Relaxed structures: amorphous Tm0.7Ta0.3O1.8 on GaN

The learned potential PET-MAD made the insulator by melting and quenching. DFT then relaxed each cell, the stacks only partly.

A cell of the glass alone (O65Ta11Tm25), relaxed in r2SCAN:
101
Lattice="11.268 -0.0683 0.295 -0.0683 11.0243 -0.2192 0.295 -0.2192 11.2309" pbc="T T T"
Ta 0.82 8.665 0.028
O 4.804 6.671 0.076
O 9.27 1.764 0.272
O 10.914 3.704 0.538
O 6.733 10.744 0.524
Tm 5.837 8.462 0.578
O 5.227 1.812 0.795
O 2.456 8.063 0.924
O 4.455 10.078 0.997
O 1.707 10.297 1.047
Tm 0.134 5.568 1.21
Tm 6.149 3.777 1.347
O 0.358 1.447 1.44
Ta 3.355 6.234 1.395
O 9.152 9.953 1.832
Ta 10.005 2.542 1.903
O 9.467 6.374 1.945
O 11.019 8.396 1.915
O 8.2 3.394 1.989
O 4.229 4.689 2.018
O 7.201 8.186 2.232
O 4.366 7.86 2.422
Ta 3.102 9.529 2.351
Tm 5.673 0.61 2.542
O 1.808 5.934 2.56
Ta 9.108 8.149 2.623
Tm 11.107 10.614 2.79
O 6.453 5.411 2.972
O 3.616 0.358 3.104
O 10.538 3.988 3.224
O 5.736 2.636 3.419
Tm 8.488 4.996 3.442
O 9.766 1.374 3.487
O 1.599 9.666 3.506
Tm 6.004 7.326 3.978
Tm 4.74 4.467 4.078
O 9.895 9.138 4.186
O 8.488 7.033 4.255
O 6.72 0.02 4.372
O 2.815 3.634 4.442
O 4.066 9.38 4.544
Tm 2.874 1.618 4.717
Tm 1.711 5.508 4.859
O 3.723 6.427 4.856
O 0.754 1.255 5.128
O 0.745 7.419 5.068
Tm 6.895 2.051 5.157
Tm 10.242 2.648 5.258
O 8.221 3.809 5.259
Tm 8.393 10.244 5.265
O 6.676 8.815 5.36
Tm 2.008 8.972 5.554
O 4.859 1.11 5.689
O 5.828 5.613 5.673
Ta 5.325 10.241 5.704
Tm 9.971 7.413 5.815
O 8.761 1.246 6.048
O 10.822 4.86 6.09
O 2.635 1.712 6.932
O 2.55 5.298 6.943
Ta 4.217 6.315 6.865
O 9.214 9.053 6.928
O 0.738 10.244 6.888
O 6.908 10.653 7.013
Tm 7.14 4.644 7.104
O 2.869 7.829 7.07
Ta 0.893 1.141 7.185
O 6.409 2.607 7.169
O 4.174 10.37 7.22
O 8.584 6.254 7.357
O 10.823 2.393 7.452
O 5.408 7.782 7.451
Ta 10.157 5.132 7.836
Tm 4.576 1.647 8.015
O 5.273 5.024 8.043
O 10.956 6.978 8.009
Tm 7.323 8.66 8.036
Tm 8.089 1.388 8.105
O 8.878 3.743 8.461
Tm 1.584 6.392 8.722
Tm 3.878 8.829 8.746
Tm 10.571 9.232 8.663
O 3.71 6.527 9.03
O 9.628 0.325 9.126
O 0.987 1.397 9.141
O 11.397 4.606 9.141
O 6.328 1.062 9.399
O 3.845 3.172 9.373
O 1.787 8.582 9.413
O 8.708 8.792 9.705
Tm 10.566 2.632 9.837
O 5.814 9.251 9.776
Ta 4.546 4.825 9.856
O 3.76 0.068 10.107
O 6.148 4.207 10.576
O 0.575 6.709 10.742
Ta 5.565 0.116 10.792
O 11.288 9.923 10.841
Tm 1.734 0.553 10.967
O 2.874 5.137 11.132
Tm 9.066 10.479 11.057

A cell of the glass alone (O65Ta11Tm25), relaxed in r2SCAN:
101
Lattice="11.3566 -0.3504 0.0046 -0.3504 10.8454 0.1127 0.0046 0.1127 10.8667" pbc="T T T"
O 3.035 0.09 0.058
O 0.559 5.98 0.089
O 10.133 3.408 0.157
O 6.731 3.797 0.313
Tm 4.938 7.849 0.504
O 7.083 7.326 0.592
O 6.189 9.895 0.59
O 4.383 5.711 0.713
O 4.33 2.68 0.899
Tm 8.411 10.013 0.916
Tm 10.915 7.339 1.099
Tm 1.219 -0.002 1.306
Tm 4.834 0.236 1.43
Ta 5.292 4.272 1.469
O 9.357 5.624 1.538
Tm 8.468 3.638 1.64
O 0.723 2.38 1.727
Tm 0.115 4.664 1.783
O 4.065 9.037 1.954
Tm 2.68 2.783 2.323
O 9.323 8.527 2.324
O 0.959 8.762 2.373
Tm 7.919 6.817 2.527
O 8.935 0.238 2.587
O 2.993 0.645 2.72
O 1.986 4.731 2.717
O 6.823 4.905 2.666
O 7.247 2.339 2.996
O -0.047 6.53 3.14
O 4.534 3.863 3.208
O 10.054 3.613 3.321
O 6.003 -0.135 3.397
O 0.426 0.203 3.462
O 6.17 7.684 3.814
Ta 7.645 0.689 3.897
Ta 1.265 7.721 3.947
Tm 11.117 1.878 4.016
O 3.044 7.014 4.049
Tm 4.299 8.875 4.02
Tm 9.828 9.454 4.229
O 1.96 2.565 4.318
Tm 6.377 3.703 4.549
Ta 2.237 0.511 4.589
O 2.223 9.446 4.598
Tm 2.745 4.772 4.715
O 9.412 0.934 4.946
O 8.501 6.881 4.85
Tm 10.227 5.128 5.016
O 7.793 9.677 5.033
O -0.097 8.354 5.247
O 3.817 0.828 5.446
O 6.911 1.711 5.504
O 1.083 6.115 5.482
Ta 6.996 7.962 5.486
O 8.248 4.13 5.713
O 4.637 4.278 5.774
O 0.908 0.92 5.972
O 5.35 9.163 6.043
O 10.936 2.95 6.084
O 6.082 6.668 6.541
Tm 5.457 0.532 6.624
Tm 8.887 2.126 6.65
O 2.348 3.511 6.932
Ta 0.677 7.411 7.044
O 10.199 5.864 7.126
O 2.399 8.227 7.199
Ta 0.925 2.39 7.341
Tm 7.915 5.596 7.301
Ta 4.358 4.196 7.665
O 8.023 7.842 7.671
Tm 4.506 7.923 7.707
O 4.813 2.263 7.938
O 3.771 5.963 8.013
O 0.099 8.934 8.004
O 7.153 0.84 8.096
O 10.269 0.979 8.138
O 6.187 4.467 8.169
O 1.045 6.201 8.436
O 1.83 1.054 8.492
O 4.42 10.204 8.52
O 8.85 3.223 8.604
O 0.206 3.373 8.92
Tm 10.571 4.991 9.242
Tm 10.29 9.824 9.17
O 5.959 8.353 9.342
Tm 2.103 9.62 9.252
Tm 6.813 2.756 9.362
O 3.377 3.941 9.44
O 8.47 5.887 9.4
Ta 6.115 10.444 9.529
Ta 7.882 7.666 9.62
O 8.014 9.824 9.576
Tm 3.555 1.854 9.652
Ta 9.963 1.985 9.873
Tm 2.584 5.913 9.912
O 3.322 7.949 9.906
O 5.579 1.133 10.245
O 9.513 8.196 10.45
O 0.506 9.5 10.639
O 8.286 1.57 10.673
O 10.606 0.378 10.808

A cell of the glass alone (O65Ta11Tm25), relaxed in r2SCAN:
101
Lattice="10.6367 -0.082 -0.0581 -0.082 11.5744 -0.1362 -0.0581 -0.1362 11.2997" pbc="T T T"
O 1.608 11.475 -0.064
Tm 8.467 9.362 0.002
O 1.497 2.385 0.15
O 4.293 2.898 0.637
O 6.517 4.629 0.669
O 7.422 11.439 0.791
O 1.4 4.884 1.019
O 9.28 5.222 1.146
Ta 7.65 6.166 1.108
Tm 0.304 6.866 1.082
Tm 3.095 1.174 1.187
O 3.747 6.883 1.156
O 1.622 8.881 1.442
Ta 5.615 11.063 1.353
Ta 6.228 2.853 1.532
Tm 10.46 3.393 1.48
O 5.688 9.134 1.559
Tm 3.453 4.723 1.716
Ta 3.48 8.725 1.696
O 8.621 7.768 1.78
O 10.39 1.218 1.901
O 9.332 10.226 1.919
O 3.736 10.696 2.173
O 5.296 1.22 2.281
O 7.884 2.242 2.282
Ta 8.8 0.413 2.443
O 6.579 6.479 2.675
O 2.601 2.182 2.985
O 5.309 3.889 2.954
O 0.645 7.196 3.198
Tm 7.241 8.498 3.32
O 6.88 10.973 3.298
Tm 0.023 9.262 3.371
O 3.424 8.367 3.538
O 1.291 10.961 3.638
O 0.06 3.506 3.714
O 3.351 5.34 3.815
Tm 0.79 1.406 3.94
O 9.34 0.434 4.23
Tm 5.41 5.694 4.342
Tm 4.093 2.743 4.423
O 8.96 8.752 4.512
Tm 3.131 10.473 4.468
Tm 2.08 6.873 4.692
O 4.615 0.711 5.035
O 5.192 9.766 5.103
Ta 6.37 -0.046 5.162
O 6.567 7.512 5.171
O 7.237 1.555 5.636
O 1.628 8.947 5.553
Tm 0.32 3.929 5.741
O 5.384 4.021 5.712
O 2.597 3.225 5.978
O 4.114 6.755 6.036
O 0.431 1.72 6.098
O 7.388 10.647 6.301
Tm 9.198 0.614 6.433
O 1.125 5.83 6.372
Ta 5.13 8.321 6.39
O 2.455 11.334 6.376
Tm 8.411 8.638 6.53
O 10.07 10.213 6.746
O 9.213 3.63 6.988
Ta 1.259 10.027 7.112
Tm 6.883 3.159 7.151
Tm 3.73 4.749 7.183
Tm 2.178 1.654 7.48
O 4.064 9.327 7.583
O 6.496 8.195 7.668
O 9.014 7.015 7.822
O 5.643 4.781 8.221
O 8.737 1.484 8.32
Tm 0.492 6.643 8.341
O 1.313 8.681 8.423
O 6.059 1.829 8.526
O 3.347 3.099 8.707
O 2.697 5.894 8.699
O 1.187 11.45 8.653
Tm 7.101 6.345 8.83
O 0.715 2.366 8.917
Ta 9.436 3.284 8.951
O 7.83 4.173 9.262
O 0.014 4.82 9.393
Tm 5.095 9.404 9.476
O 5.087 7.24 9.565
O 7.064 10.039 9.743
Tm 7.532 0.599 9.902
Tm 5.262 3.313 9.888
Tm 1.872 3.94 10.123
Ta 0.434 0.866 10.35
Ta 3.446 6.696 10.33
O 9.56 11.15 10.343
O 1.542 6.968 10.573
Tm 1.248 9.292 10.553
O 9.561 2.285 10.682
O 3.782 4.895 10.805
O 7.432 7.02 10.826
O 10.105 8.199 10.841
O 3.44 8.768 10.857
O 4.767 11.189 11.014
O 6.569 2.033 11.127

A cell of the glass alone (O65Ta11Tm25), relaxed in r2SCAN:
101
Lattice="11.0854 0.0521 0.2407 0.0521 11.2178 0.0041 0.2407 0.0041 11.2615" pbc="T T T"
O 3.032 2.801 0.192
O 8.299 6.771 0.369
O 5.432 6.647 0.573
Tm 7.071 8.714 0.649
Tm 4.684 4.221 0.685
O 2.732 5.649 0.849
Tm 10.244 5.721 0.984
Ta 0.159 8.82 0.966
Ta 3.897 7.667 1.102
O 9.283 9.28 1.147
O 0.695 2.194 1.344
Ta 1.699 3.86 1.306
O 6.019 2.34 1.384
O 4.934 9.196 1.364
O 7.222 10.739 1.393
Tm 5.143 0.325 1.464
Ta 7.129 5.803 1.689
O 1.98 8.81 1.763
O 8.788 1.578 1.932
O 11.001 10.803 2.096
O 8.653 4.992 2.446
Ta 8.863 10.793 2.408
O 0.258 4.522 2.48
O 10.763 7.411 2.549
O 6.899 7.465 2.541
O 3.095 3.814 2.62
O 5.815 4.768 2.616
O 3.705 6.982 2.895
O 3.712 0.508 3.241
Tm 10.383 2.114 3.358
Tm 6.781 2.784 3.41
Tm 1.764 10.721 3.445
Tm 1.645 7.376 3.559
O 8.343 9.434 3.732
O 6.31 0.719 3.834
O 9.317 0.413 4.103
O 1.027 1.367 4.078
Tm 4.297 5.308 4.195
O 0.764 9.143 4.282
Tm 2.743 2.566 4.397
Tm 9.957 5.21 4.371
O 5.04 3.175 4.538
O 8.878 3.228 4.583
Tm 6.761 7.942 4.625
Tm 9.972 8.383 4.914
Ta 4.706 0.084 4.952
O 0.262 6.526 4.99
O 8.547 6.678 5.127
O 5.868 9.752 5.192
O 3.221 9.993 5.222
O 5.794 6.166 5.314
O 2.823 7.247 5.424
O 2.848 4.374 5.507
Tm 7.77 11.036 5.516
O 3.563 1.347 5.881
O 10.733 4.02 6.128
O 5.903 0.85 6.388
O 8.842 9.307 6.415
O 7.17 3.598 6.506
Tm 5.149 2.788 6.618
Tm 1.631 5.731 6.61
Ta 9.101 3.176 6.694
Ta 2.975 8.691 6.721
O 8.749 1.236 6.761
Tm 7.257 5.788 6.792
O 6.737 7.949 7.181
O 1.29 8.943 7.369
O 3.238 7.003 7.896
O 4.304 9.485 7.886
O 8.972 4.698 7.958
O 7.375 10.776 8.074
Ta 8.025 8.931 8.181
O 9.997 2.359 8.333
O 2.123 4.171 8.298
O 4.315 2.015 8.514
O 0.552 6.191 8.528
O 6.367 5.836 8.705
Tm 5.326 0.061 8.816
Ta 8.862 0.768 8.767
O 9.099 7.507 8.862
Tm 5.128 7.568 8.896
O 9.625 10.133 8.904
Tm 11.068 4 9.226
Tm 11.081 8.401 9.234
O 7.365 1.639 9.522
Ta 3.063 2.99 9.483
O 1.37 2.068 9.636
Tm 8.148 5.63 9.794
O 6.783 8.802 9.782
O 4.066 4.604 9.898
Tm 2.361 6.071 9.897
O 9.664 1.066 10.54
O 3.583 7.774 10.529
O 0.755 9.825 10.606
O 4.832 0.194 10.764
O 9.567 4.229 10.78
O 1.042 4.554 10.937
Tm 0.497 0.735 11.041
O 0.448 7.338 10.968
Tm 8.131 2.511 11.387
O 7.054 4.532 11.399

A cell of the glass alone (O65Ta11Tm25), relaxed in r2SCAN:
101
Lattice="11.5095 0.2797 0.154 0.2797 10.5712 0.2104 0.154 0.2104 11.371" pbc="T T T"
Tm 4.96 5.342 0.342
O 2.857 4.617 0.374
Tm 8.776 10.195 0.352
Tm 2.204 9.001 0.649
O 10.823 5.34 0.754
O 0.979 7.331 0.805
Ta 5.411 8.416 1.133
O 0.975 2.781 1.194
Ta 2.875 2.932 1.503
O 9.165 3.032 1.538
O 9.081 8.49 1.522
O 0.757 10.405 1.648
O 6.412 1.115 1.799
O 4.741 3.562 1.774
O 3.974 9.379 1.935
O 5.154 6.63 2.016
Tm 10.765 7.168 2.101
O 9.264 0.385 2.341
Tm 10.828 4.002 2.508
O 3.179 1.345 2.665
O 9.114 5.75 2.738
O 6.398 8.862 2.759
Tm 7.926 2.024 2.936
O 2.554 3.662 3.409
Ta 11.312 10.791 3.409
O 11.674 5.745 3.488
Tm 8.45 9.046 3.516
Tm 5.219 10.737 3.539
O 11.379 2.088 3.591
O 10.697 8.884 3.806
Tm 4.737 3.849 3.994
O 6.581 4.896 4.028
Tm 5.529 7.013 4.083
O 8.977 3.485 4.187
O 7.487 0.335 4.386
Tm 1.878 1.679 4.375
Ta 8.368 5.403 4.381
O 5.439 1.945 4.521
O 7.69 7.252 4.603
O 1.25 10.064 4.573
Tm 1.674 5.233 4.748
O 3.821 5.782 4.778
O 10.012 0.698 5.147
O 5.017 8.877 5.084
O 3.309 0.541 5.482
O 0.887 3.241 5.638
O 1.35 7.308 5.632
Tm 10.275 2.981 5.791
Tm 2.934 9.049 5.752
O 9.479 5.272 5.934
O 8.869 9.015 6.008
Tm 11.153 8.979 6.001
O 5.828 6.438 6.327
Ta 8.63 10.877 6.293
O 4.681 3.78 6.385
Tm 4.8 1.62 6.571
Tm 6.866 8.244 6.643
O 2.28 5.191 7.016
Ta 4.336 5.551 6.987
O 8.587 2.014 7.069
O 3.39 7.476 7.208
O 6.85 10.659 7.171
O 1.308 9.114 7.516
O 11.03 7.477 7.566
Ta 1.383 6.859 7.721
O 2.99 2.07 7.761
O 10.443 3.657 7.844
O 10.192 10.244 7.805
Tm 1.167 3.369 7.889
O 8.097 7.032 7.915
O 0.273 1.26 7.96
Tm 9.827 5.761 8.082
O 6.185 8.433 8.719
O 0.536 5.337 8.803
O 4.58 5.763 8.844
Ta 8.993 2.697 8.931
Ta 11.692 10.463 8.875
O 8.183 4.277 9.079
O 4.26 10.232 9.068
Tm 4.114 8.013 9.182
O 5.151 1.866 9.312
Tm 6.503 10.533 9.365
Ta 3.226 1.391 9.498
O 1.949 7.411 9.472
Ta 7.804 7.601 9.721
O 1.718 2.684 9.865
O 8.446 9.316 9.893
O 7.796 1.518 10.005
O 9.26 6.489 10.164
O 2.006 10.64 10.35
O 10.16 3.01 10.392
O 10.831 10.714 10.601
Tm 1.26 5.773 10.913
Tm 0.325 1.611 11.084
O 6.58 7.212 11.145
O 4.059 7.984 11.305
O 3.712 1.958 11.418
Tm 5.956 2.338 11.428
O 6.806 4.27 11.431
Tm 8.939 4.672 11.4
O 6.44 10.006 11.475

A periodic stack with two interfaces, and hydrogen caps where the channel is cut (Ga120H18N120O74Ta11Tm25), relaxed in r2SCAN:
368
Lattice="9.5674 5.5237 0 -9.5674 5.5237 0 0 0 44.6059" pbc="T T T"
Ga 1.635 2.784 0.007
Ga -6.311 5.563 0.027
Ga 0.015 5.552 0.003
Ga 1.621 8.351 0.021
Ga 0.037 0.075 0.092
Ga 3.214 5.57 0.143
Ga 4.845 2.809 0.191
N -3.173 1.854 0.594
N -4.717 4.626 0.626
N -1.571 4.631 0.637
N 1.615 4.632 0.631
N 8.001 4.624 0.622
N 3.232 7.425 0.634
N 0.031 1.926 0.675
N 3.224 1.886 0.681
N -7.93 4.662 0.675
N 4.832 4.675 0.697
N -3.118 7.393 0.677
N 0.057 7.389 0.658
Ga -3.191 1.843 2.555
Ga 3.185 1.842 2.613
Ga 0 1.86 2.602
Ga -7.966 4.61 2.603
Ga -4.771 4.602 2.572
Ga -1.595 4.604 2.577
Ga 1.589 4.604 2.594
Ga 4.797 4.619 2.629
Ga 7.97 4.603 2.582
Ga -3.17 7.359 2.609
Ga 0.008 7.367 2.591
Ga 3.198 7.385 2.588
N 0 0 3.237
N -4.784 2.762 3.237
N -1.595 2.762 3.237
N 1.595 2.762 3.237
N 4.784 2.762 3.237
N -6.378 5.524 3.237
N -3.189 5.524 3.237
N 0 5.524 3.237
N 3.189 5.524 3.237
N 6.378 5.524 3.237
N -1.595 8.286 3.237
N 1.595 8.286 3.237
Ga 0 0 5.194
Ga -4.784 2.762 5.194
Ga -1.595 2.762 5.194
Ga 1.595 2.762 5.194
Ga 4.784 2.762 5.194
Ga -6.378 5.524 5.194
Ga -3.189 5.524 5.194
Ga 0 5.524 5.194
Ga 3.189 5.524 5.194
Ga 6.378 5.524 5.194
Ga -1.595 8.286 5.194
Ga 1.595 8.286 5.194
N -3.189 1.841 5.835
N 0 1.841 5.835
N 3.189 1.841 5.835
N -7.973 4.603 5.835
N -4.784 4.603 5.835
N -1.595 4.603 5.835
N 1.595 4.603 5.835
N 4.784 4.603 5.835
N 7.973 4.603 5.835
N -3.189 7.365 5.835
N 0 7.365 5.835
N 3.189 7.365 5.835
Ga -3.189 1.841 7.792
Ga 0 1.841 7.792
Ga 3.189 1.841 7.792
Ga -7.973 4.603 7.792
Ga -4.784 4.603 7.792
Ga -1.595 4.603 7.792
Ga 1.595 4.603 7.792
Ga 4.784 4.603 7.792
Ga 7.973 4.603 7.792
Ga -3.189 7.365 7.792
Ga 0 7.365 7.792
Ga 3.189 7.365 7.792
N 0 0 8.432
N -4.784 2.762 8.432
N -1.595 2.762 8.432
N 1.595 2.762 8.432
N 4.784 2.762 8.432
N -6.378 5.524 8.432
N -3.189 5.524 8.432
N 0 5.524 8.432
N 3.189 5.524 8.432
N 6.378 5.524 8.432
N -1.595 8.286 8.432
N 1.595 8.286 8.432
Ga 0 0 10.389
Ga -4.784 2.762 10.389
Ga -1.595 2.762 10.389
Ga 1.595 2.762 10.389
Ga 4.784 2.762 10.389
Ga -6.378 5.524 10.389
Ga -3.189 5.524 10.389
Ga 0 5.524 10.389
Ga 3.189 5.524 10.389
Ga 6.378 5.524 10.389
Ga -1.595 8.286 10.389
Ga 1.595 8.286 10.389
N -3.189 1.841 11.029
N 0 1.841 11.029
N 3.189 1.841 11.029
N -7.973 4.603 11.029
N -4.784 4.603 11.029
N -1.595 4.603 11.029
N 1.595 4.603 11.029
N 4.784 4.603 11.029
N 7.973 4.603 11.029
N -3.189 7.365 11.029
N 0 7.365 11.029
N 3.189 7.365 11.029
H -3.189 1.841 12.049
H 0 1.841 12.049
H 3.189 1.841 12.049
H -7.973 4.603 12.049
H -1.595 4.603 12.049
H 4.784 4.603 12.049
H -3.189 7.365 12.049
H 0 7.365 12.049
H 3.189 7.365 12.049
H -3.189 1.841 16.009
H 0 1.841 16.009
H 3.189 1.841 16.009
H -7.973 4.603 16.009
H -1.595 4.603 16.009
H 4.784 4.603 16.009
H -3.189 7.365 16.009
H 0 7.365 16.009
H 3.189 7.365 16.009
N -3.189 1.841 17.029
N 0 1.841 17.029
N 3.189 1.841 17.029
N -7.973 4.603 17.029
N -4.784 4.603 17.029
N -1.595 4.603 17.029
N 1.595 4.603 17.029
N 4.784 4.603 17.029
N 7.973 4.603 17.029
N -3.189 7.365 17.029
N 0 7.365 17.029
N 3.189 7.365 17.029
Ga 0 0 17.669
Ga -4.784 2.762 17.669
Ga -1.595 2.762 17.669
Ga 1.595 2.762 17.669
Ga 4.784 2.762 17.669
Ga -6.378 5.524 17.669
Ga -3.189 5.524 17.669
Ga 0 5.524 17.669
Ga 3.189 5.524 17.669
Ga 6.378 5.524 17.669
Ga -1.595 8.286 17.669
Ga 1.595 8.286 17.669
N 0 0 19.626
N -4.784 2.762 19.626
N -1.595 2.762 19.626
N 1.595 2.762 19.626
N 4.784 2.762 19.626
N -6.378 5.524 19.626
N -3.189 5.524 19.626
N 0 5.524 19.626
N 3.189 5.524 19.626
N 6.378 5.524 19.626
N -1.595 8.286 19.626
N 1.595 8.286 19.626
Ga -3.189 1.841 20.266
Ga 0 1.841 20.266
Ga 3.189 1.841 20.266
Ga -7.973 4.603 20.266
Ga -4.784 4.603 20.266
Ga -1.595 4.603 20.266
Ga 1.595 4.603 20.266
Ga 4.784 4.603 20.266
Ga 7.973 4.603 20.266
Ga -3.189 7.365 20.266
Ga 0 7.365 20.266
Ga 3.189 7.365 20.266
N -3.189 1.841 22.223
N 0 1.841 22.223
N 3.189 1.841 22.223
N -7.973 4.603 22.223
N -4.784 4.603 22.223
N -1.595 4.603 22.223
N 1.595 4.603 22.223
N 4.784 4.603 22.223
N 7.973 4.603 22.223
N -3.189 7.365 22.223
N 0 7.365 22.223
N 3.189 7.365 22.223
Ga 0 0 22.863
Ga -4.784 2.762 22.863
Ga -1.595 2.762 22.863
Ga 1.595 2.762 22.863
Ga 4.784 2.762 22.863
Ga -6.378 5.524 22.863
Ga -3.189 5.524 22.863
Ga 0 5.524 22.863
Ga 3.189 5.524 22.863
Ga 6.378 5.524 22.863
Ga -1.595 8.286 22.863
Ga 1.595 8.286 22.863
N 0 0 24.82
N -4.784 2.762 24.82
N -1.595 2.762 24.82
N 1.595 2.762 24.82
N 4.784 2.762 24.82
N -6.378 5.524 24.82
N -3.189 5.524 24.82
N 0 5.524 24.82
N 3.189 5.524 24.82
N 6.378 5.524 24.82
N -1.595 8.286 24.82
N 1.595 8.286 24.82
Ga -0.01 1.848 25.447
Ga 3.187 1.848 25.437
Ga -4.785 4.595 25.449
Ga 1.594 10.122 25.423
Ga -1.604 4.591 25.476
Ga 1.589 4.603 25.468
Ga 4.777 4.604 25.476
Ga -3.191 7.362 25.463
Ga -0.011 7.361 25.452
Ga 3.184 7.358 25.461
Ga 6.376 7.358 25.486
Ga -1.6 10.116 25.47
N 1.577 10.101 27.345
N -0.055 1.836 27.387
N 3.158 1.842 27.37
N -1.663 4.539 27.444
N -4.823 4.554 27.386
N 1.536 4.569 27.418
N 4.745 4.58 27.435
N -3.23 7.326 27.413
N -0.064 7.321 27.385
N 3.139 7.318 27.394
N -1.611 10.075 27.43
N 6.343 7.308 27.462
Ga -6.419 5.502 27.941
Ga 0.002 11.03 27.947
Ga 1.558 2.721 28.01
Ga -3.264 5.479 28.033
Ga -0.055 5.491 28.027
Ga -4.823 8.257 28.021
Ga 1.539 8.256 27.98
Ga -1.648 2.702 28.1
Ga 3.13 5.488 28.081
Ga 6.356 5.461 28.084
Ga -1.637 8.223 28.079
Ga 4.717 8.239 28.052
O -6.298 5.766 29.734
O 0.141 0.108 29.767
O -0.416 5.506 29.844
O 1.373 8.294 29.776
O 1.436 2.615 29.86
O 6.404 5.086 29.909
O 2.933 5.439 29.897
O -3.396 5.507 29.917
O 4.616 8.15 29.862
O -4.749 8.176 29.906
O -1.656 2.452 30.046
O -1.74 8.109 29.969
Ta -0.059 1.816 30.894
Ta -1.736 6.052 31.019
Ta -5.182 6.401 31.043
Tm 2.893 7.333 31.015
Tm -0.041 9.347 30.999
Ta 6.135 3.699 31.117
Tm -3.707 3.224 31.444
Tm 2.473 3.976 31.399
O -3.423 7.196 31.873
O -5.095 4.796 31.994
O 3.229 1.892 32.137
O 0.399 3.216 32.106
O -2.042 4.553 32.12
O -0.329 0.481 32.187
O 4.717 4.292 32.178
O -1.968 9.364 32.349
O -0.736 6.898 32.367
O 1.482 8.698 32.364
O 2.327 5.801 32.58
O 4.474 7.652 32.58
Tm -6.597 4.209 33.625
Tm 0.96 7.065 33.761
Tm 4.329 5.849 33.881
Tm -2.455 7.571 33.883
Tm -0.72 3.912 33.959
Tm -0.762 10.407 34.078
Tm 3.296 2.101 34.407
O 6.441 5.45 34.368
O -8.238 5.31 34.476
O -2.159 2.544 34.633
O -5.428 5.65 34.577
O 1.095 2.779 34.775
O -0.664 8.261 34.824
O -2.066 5.751 34.934
O 2.562 8.005 34.863
O 3.436 4.229 35.1
O 0.661 5.315 35.161
O -4.079 7.802 35.247
Ta 6.846 6.685 35.841
O 4.743 7.094 35.781
O 8.551 5.838 35.968
Tm -3.972 5.67 36.071
Tm 1.053 0.804 36.383
Ta 1.556 3.89 36.389
O 2.838 2.12 36.545
Tm -0.647 6.545 36.575
Ta 3.291 8.041 36.68
Tm 4.728 3.51 36.891
O -5.475 4.168 37.022
O 0.362 2.658 37.285
O 6.059 5.209 37.259
O 1.421 7.614 37.313
O -2.595 2.291 37.425
O 2.923 4.519 37.641
O -2.29 5.197 37.621
O 0.401 5.052 37.725
O -8.068 4.963 37.887
O -4.341 6.965 37.935
O -1.471 7.688 38.243
O 3.739 7.194 38.333
Tm -1.129 3.465 38.654
Tm 5.739 6.653 38.777
Tm -6.207 5.286 38.901
Tm 1.92 5.983 38.861
Ta -2.807 6.46 39.033
Tm 0.342 9.055 38.999
O -2.559 2.299 40.096
O -4.27 5.322 40.054
O -1.605 5.205 40.222
O 2.552 9.202 40.153
O 0.163 2.472 40.324
O -6.902 6.664 40.431
O 0.442 7.258 40.404
O -0.214 10.481 40.39
O 1.844 4.737 40.524
O 4.633 6.021 40.558
O 4.042 3.3 40.737
O -2.721 7.493 40.655
Ta 1.877 2.934 40.935
Tm -1.284 1.016 41.453
Tm -3.077 3.871 41.544
Ta -0.981 6.733 41.579
Tm -4.799 6.85 41.643
Tm 3.177 7.602 41.569
Tm -7.96 4.952 41.749
Ta 4.73 4.684 41.913
O -4.76 2.892 42.623
O 6.412 5.412 42.62
O -3.062 5.733 42.714
O -1.729 2.748 42.757
O 1.806 2.844 42.761
O -0.115 5.601 42.769
O -6.187 5.701 42.825
O -1.24 8.13 42.783
O 1.815 8.555 42.819
O 0.09 0.324 42.915
O 3.411 5.618 42.867
O 5.028 3.037 42.994
Ga -4.743 2.81 44.508
Ga -1.564 2.797 44.567
Ga 6.431 5.545 44.558
Ga -3.133 5.578 44.57
Ga -1.531 8.306 44.59
